Relaxed structures: P6/mmm CoSn(0001) on Fm-3m Cu(111)

3 cells of CoSn(0001) on 13 of Cu(111), with [01-10] along [3-41]; the film is strained by +0.4% and +0.4% in the plane and −0.2% along its normal. The learned potential PET-MAD placed the film on the substrate, for up to three pairs of terminations. DFT then relaxed up to 6 Å on each side of the interface, with the rest of the substrate held and the rest of the film rigid, and the same atoms of each slab alone.

The interface (27 Co, 78 Cu and 27 Sn atoms), relaxed in r2SCAN+rVV10:
132
Lattice="-2.5239 8.7432 0 -6.3098 -6.5574 0 0 0 35.84" pbc="T T F"
Cu -6.309 -3.648 6.536
Cu -3.785 -3.648 6.536
Cu -7.571 -1.462 6.536
Cu -5.047 -1.462 6.536
Cu -2.523 -1.462 6.536
Cu -6.309 0.724 6.536
Cu -3.785 0.724 6.536
Cu -1.261 0.724 6.536
Cu -7.571 2.909 6.536
Cu -5.047 2.909 6.536
Cu -2.523 2.909 6.536
Cu -3.785 5.095 6.536
Cu -2.523 7.281 6.536
Cu -6.31 -5.106 8.564
Cu -5.048 -2.92 8.564
Cu -6.31 -0.734 8.564
Cu -3.786 -0.734 8.564
Cu -1.262 -0.734 8.564
Cu -7.572 1.452 8.564
Cu -5.048 1.452 8.564
Cu -2.524 1.452 8.564
Cu -6.31 3.638 8.564
Cu -3.786 3.638 8.564
Cu -1.262 3.638 8.564
Cu -5.048 5.823 8.564
Cu -2.524 5.823 8.564
Cu -5.043 -4.369 10.596
Cu -6.305 -2.184 10.596
Cu -3.781 -2.184 10.596
Cu -7.567 0.002 10.596
Cu -5.043 0.002 10.596
Cu -2.519 0.002 10.596
Cu -8.829 2.188 10.596
Cu -6.305 2.188 10.596
Cu -3.781 2.188 10.596
Cu -1.257 2.188 10.596
Cu -5.043 4.374 10.596
Cu -2.519 4.374 10.596
Cu -3.781 6.559 10.596
Cu -6.305 -3.64 12.648
Cu -3.787 -3.631 12.649
Cu -5.056 -1.449 12.65
Cu -6.336 0.727 12.64
Cu -3.8 0.737 12.638
Cu -1.255 0.735 12.648
Cu -5.054 2.927 12.635
Cu -2.521 2.92 12.631
Cu -3.792 5.124 12.639
Cu -7.581 -1.457 12.655
Cu -2.532 -1.434 12.66
Cu -7.567 2.92 12.664
Cu -2.534 7.297 12.662
Cu -5.115 1.463 14.648
Cu -3.771 3.689 14.639
Cu -6.293 -5.087 14.71
Cu -5.039 -2.893 14.703
Cu -6.325 -0.733 14.706
Cu -3.82 -0.687 14.716
Cu -1.272 -0.704 14.738
Cu -2.518 1.45 14.657
Cu -7.59 1.479 14.738
Cu -1.246 3.619 14.696
Cu -6.286 3.683 14.714
Cu -2.518 5.842 14.718
Cu -5.045 5.876 14.696
Cu -3.857 2.198 16.522
Cu -3.759 -2.125 16.747
Cu -2.422 4.29 16.746
Cu -5.028 -4.337 16.752
Cu -6.32 -2.218 16.77
Cu -7.535 0.006 16.757
Cu -2.62 -0.028 16.806
Cu -0.024 0.037 16.785
Cu -5.152 0.065 16.805
Cu -1.302 2.072 16.772
Cu -6.332 2.341 16.802
Cu -4.923 4.48 16.759
Cu -3.723 6.561 16.77
Co -5.481 -5.482 18.894
Co -2.394 -2.167 18.89
Co -6.743 -1.047 18.899
Co -4.174 -0.366 18.914
Co -1.639 0.428 18.911
Co -6.092 1.386 18.928
Co -1.053 3.042 18.908
Co -5.582 3.942 18.93
Co -3.063 4.835 18.924
Sn -4.875 -2.9 18.985
Sn -3.557 2.223 18.988
Sn -2.354 7.309 18.996
Sn -2.71 -0.689 20.96
Sn -5.664 -0.024 20.979
Sn -0.639 1.538 20.952
Sn -6.568 2.864 20.978
Sn -1.547 4.444 20.954
Sn -4.52 5.104 20.959
Co -5.504 -5.445 23.043
Sn -4.87 -2.895 23.036
Co -2.347 -2.166 23.04
Co -6.765 -1.075 23.047
Co -4.226 -0.349 23.048
Co -1.707 0.393 23.042
Sn -3.607 2.206 23.029
Co -1.087 2.945 23.039
Co -5.509 4.021 23.049
Co -2.989 4.757 23.04
Sn -2.348 7.305 23.036
Co -6.129 1.464 23.054
Sn -2.766 -0.711 25.125
Sn -5.712 0.019 25.125
Sn -0.664 1.477 25.125
Sn -6.552 2.932 25.125
Sn -1.504 4.39 25.125
Sn -4.45 5.12 25.125
Co -5.502 -5.452 27.2
Sn -4.872 -2.897 27.236
Co -2.344 -2.164 27.202
Co -6.769 -1.07 27.202
Co -4.24 -0.352 27.2
Co -1.721 0.387 27.202
Co -6.13 1.479 27.202
Sn -3.61 2.203 27.236
Co -1.082 2.936 27.202
Co -5.507 4.03 27.202
Co -2.978 4.749 27.2
Sn -2.348 7.303 27.236
Sn -2.768 -0.71 29.335
Sn -5.713 0.02 29.331
Sn -0.665 1.477 29.331
Sn -6.554 2.933 29.335
Sn -1.506 4.39 29.335
Sn -4.451 5.12 29.331

The strained slab of P6/mmm CoSn(0001) alone (27 Co and 27 Sn atoms), relaxed in r2SCAN+rVV10:
54
Lattice="-2.5239 8.7432 0 -6.3098 -6.5574 0 0 0 24" pbc="T T F"
Sn -4.883 -2.892 6.607
Sn -3.621 2.208 6.607
Sn -2.36 7.309 6.608
Co -5.496 -5.447 6.944
Co -2.354 -2.179 6.942
Co -6.773 -1.072 6.942
Co -4.234 -0.347 6.944
Co -1.726 0.385 6.942
Co -6.139 1.463 6.942
Co -1.091 2.92 6.942
Co -5.513 4.027 6.942
Co -2.972 4.753 6.944
Sn -4.45 5.111 8.95
Sn -2.767 -0.718 8.951
Sn -5.711 0.011 8.951
Sn -0.664 1.468 8.95
Sn -6.553 2.925 8.951
Sn -1.505 4.383 8.951
Co -5.502 -5.453 11.034
Sn -4.871 -2.903 11.013
Co -2.346 -2.175 11.036
Co -6.763 -1.081 11.036
Co -4.24 -0.353 11.034
Co -1.715 0.376 11.036
Co -6.132 1.468 11.036
Sn -3.608 2.197 11.013
Co -1.084 2.926 11.036
Co -5.501 4.019 11.036
Co -2.978 4.747 11.034
Sn -2.347 7.297 11.013
Sn -2.766 -0.717 13.117
Sn -5.712 0.013 13.118
Sn -0.664 1.47 13.118
Sn -6.552 2.926 13.117
Sn -1.504 4.383 13.117
Sn -4.45 5.113 13.118
Co -5.502 -5.458 15.193
Sn -4.872 -2.904 15.229
Co -2.344 -2.171 15.195
Co -6.769 -1.077 15.194
Co -4.24 -0.358 15.193
Co -1.721 0.381 15.194
Co -6.13 1.472 15.195
Sn -3.61 2.196 15.229
Co -1.082 2.929 15.195
Co -5.507 4.024 15.194
Co -2.978 4.742 15.193
Sn -2.348 7.297 15.229
Sn -2.768 -0.717 17.327
Sn -5.713 0.013 17.323
Sn -0.665 1.47 17.323
Sn -6.554 2.926 17.327
Sn -1.506 4.384 17.327
Sn -4.451 5.113 17.323

The interface (27 Co, 78 Cu and 27 Sn atoms), relaxed in r2SCAN+rVV10:
132
Lattice="-2.5239 8.7432 0 -6.3098 -6.5574 0 0 0 38.4" pbc="T T F"
Cu -6.309 -3.648 7.677
Cu -3.785 -3.648 7.677
Cu -7.571 -1.462 7.677
Cu -5.047 -1.462 7.677
Cu -2.523 -1.462 7.677
Cu -6.309 0.724 7.677
Cu -3.785 0.724 7.677
Cu -1.261 0.724 7.677
Cu -7.571 2.909 7.677
Cu -5.047 2.909 7.677
Cu -2.523 2.909 7.677
Cu -3.785 5.095 7.677
Cu -2.523 7.281 7.677
Cu -6.31 -5.106 9.705
Cu -5.048 -2.92 9.705
Cu -6.31 -0.734 9.705
Cu -3.786 -0.734 9.705
Cu -1.262 -0.734 9.705
Cu -7.572 1.452 9.705
Cu -5.048 1.452 9.705
Cu -2.524 1.452 9.705
Cu -6.31 3.638 9.705
Cu -3.786 3.638 9.705
Cu -1.262 3.638 9.705
Cu -5.048 5.823 9.705
Cu -2.524 5.823 9.705
Cu -5.043 -4.369 11.737
Cu -6.305 -2.184 11.737
Cu -3.781 -2.184 11.737
Cu -7.567 0.002 11.737
Cu -5.043 0.002 11.737
Cu -2.519 0.002 11.737
Cu -8.829 2.188 11.737
Cu -6.305 2.188 11.737
Cu -3.781 2.188 11.737
Cu -1.257 2.188 11.737
Cu -5.043 4.374 11.737
Cu -2.519 4.374 11.737
Cu -3.781 6.559 11.737
Cu -6.306 -3.629 13.768
Cu -3.781 -3.644 13.8
Cu -2.532 -1.456 13.807
Cu -7.581 -1.436 13.776
Cu -5.043 -1.448 13.793
Cu -6.31 0.737 13.78
Cu -3.791 0.723 13.78
Cu -1.26 0.727 13.769
Cu -7.559 2.921 13.777
Cu -5.051 2.919 13.796
Cu -2.533 2.922 13.767
Cu -3.784 5.113 13.804
Cu -2.524 7.29 13.795
Cu -6.29 -5.08 15.777
Cu -5.047 -2.893 15.823
Cu -6.326 -0.701 15.819
Cu -1.262 -0.718 15.831
Cu -2.531 1.449 15.777
Cu -7.56 1.475 15.825
Cu -5.055 1.454 15.829
Cu -3.797 3.652 15.831
Cu -1.282 3.672 15.77
Cu -3.795 -0.72 15.886
Cu -6.308 3.654 15.876
Cu -5.054 5.84 15.88
Cu -2.536 5.848 15.875
Cu -1.256 2.203 17.712
Cu -6.29 -6.488 17.813
Cu -6.374 -2.168 17.794
Cu -3.743 2.16 17.813
Cu -5.05 -4.346 17.891
Cu -3.824 -2.176 17.944
Cu -7.609 0.04 17.91
Cu -5.06 -0.017 17.928
Cu -2.519 0.021 17.904
Cu -6.279 2.208 17.933
Cu -5.033 4.37 17.943
Cu -2.533 4.381 17.884
Cu -3.796 6.593 17.947
Sn -5.48 -2.197 20.171
Sn -6.38 0.702 20.181
Sn -1.353 2.162 20.18
Sn -4.339 2.936 20.17
Sn -5.104 5.817 20.18
Sn -3.024 7.955 20.171
Co -6.583 -3.298 22.221
Co -5.953 -0.749 22.241
Sn -3.439 -0.015 22.216
Co -0.921 0.698 22.23
Co -7.86 1.063 22.239
Co -5.342 1.811 22.239
Co -2.821 2.539 22.224
Sn -7.231 3.622 22.218
Sn -2.171 5.076 22.216
Co -4.059 -2.57 22.252
Co -4.702 4.359 22.257
Co -4.067 6.896 22.255
Sn -5.542 -2.208 24.314
Sn -6.384 0.707 24.314
Sn -1.338 2.167 24.302
Sn -4.281 2.893 24.316
Sn -5.121 5.81 24.325
Sn -3.016 7.997 24.317
Co -6.596 -3.297 26.404
Co -4.069 -2.57 26.404
Co -5.962 -0.748 26.404
Sn -3.439 -0.018 26.404
Co -0.914 0.709 26.404
Co -7.855 1.073 26.404
Co -5.334 1.804 26.404
Co -2.807 2.53 26.404
Sn -7.225 3.625 26.404
Co -4.7 4.352 26.404
Sn -2.178 5.082 26.404
Co -4.072 6.904 26.404
Sn -5.541 -2.204 28.486
Sn -6.382 0.71 28.487
Sn -1.334 2.167 28.487
Sn -4.279 2.896 28.486
Sn -5.12 5.81 28.487
Sn -3.017 7.997 28.486
Co -6.599 -3.294 30.493
Co -4.069 -2.571 30.493
Co -5.972 -0.753 30.492
Co -0.924 0.705 30.492
Co -7.855 1.072 30.493
Co -5.337 1.806 30.493
Co -2.807 2.529 30.493
Co -4.71 4.348 30.492
Co -4.075 6.906 30.493
Sn -3.447 -0.021 30.77
Sn -7.233 3.622 30.77
Sn -2.185 5.079 30.77

The strained slab of P6/mmm CoSn(0001) alone (27 Co and 27 Sn atoms), relaxed in r2SCAN+rVV10:
54
Lattice="-2.5239 8.7432 0 -6.3098 -6.5574 0 0 0 24" pbc="T T F"
Sn -5.544 -2.209 6.672
Sn -6.386 0.705 6.67
Sn -1.338 2.163 6.67
Sn -4.282 2.891 6.672
Sn -5.124 5.806 6.67
Sn -3.02 7.991 6.672
Co -6.596 -3.302 8.803
Co -4.072 -2.574 8.803
Co -5.964 -0.752 8.803
Sn -3.441 -0.024 8.752
Co -0.916 0.706 8.803
Co -7.858 1.069 8.803
Co -5.335 1.798 8.803
Co -2.81 2.526 8.803
Sn -7.227 3.619 8.752
Co -4.702 4.349 8.803
Sn -2.179 5.077 8.752
Co -4.073 6.899 8.803
Sn -5.546 -2.209 10.873
Sn -6.384 0.705 10.873
Sn -1.336 2.162 10.873
Sn -4.284 2.891 10.873
Sn -5.122 5.805 10.873
Sn -3.022 7.991 10.873
Co -6.598 -3.301 12.959
Co -4.071 -2.574 12.959
Co -5.964 -0.752 12.96
Sn -3.442 -0.023 12.959
Co -0.916 0.705 12.96
Co -7.857 1.069 12.959
Co -5.336 1.799 12.959
Co -2.809 2.526 12.959
Sn -7.227 3.62 12.959
Co -4.702 4.348 12.96
Sn -2.18 5.077 12.959
Co -4.074 6.899 12.959
Sn -5.543 -2.208 15.042
Sn -6.384 0.705 15.043
Sn -1.336 2.163 15.043
Sn -4.281 2.892 15.042
Sn -5.122 5.806 15.043
Sn -3.019 7.992 15.042
Co -6.601 -3.299 17.049
Co -4.071 -2.575 17.049
Co -5.974 -0.757 17.048
Co -0.926 0.7 17.048
Co -7.857 1.067 17.049
Co -5.339 1.801 17.049
Co -2.809 2.525 17.049
Co -4.712 4.343 17.048
Co -4.077 6.901 17.049
Sn -3.45 -0.026 17.326
Sn -7.235 3.617 17.326
Sn -2.188 5.075 17.326
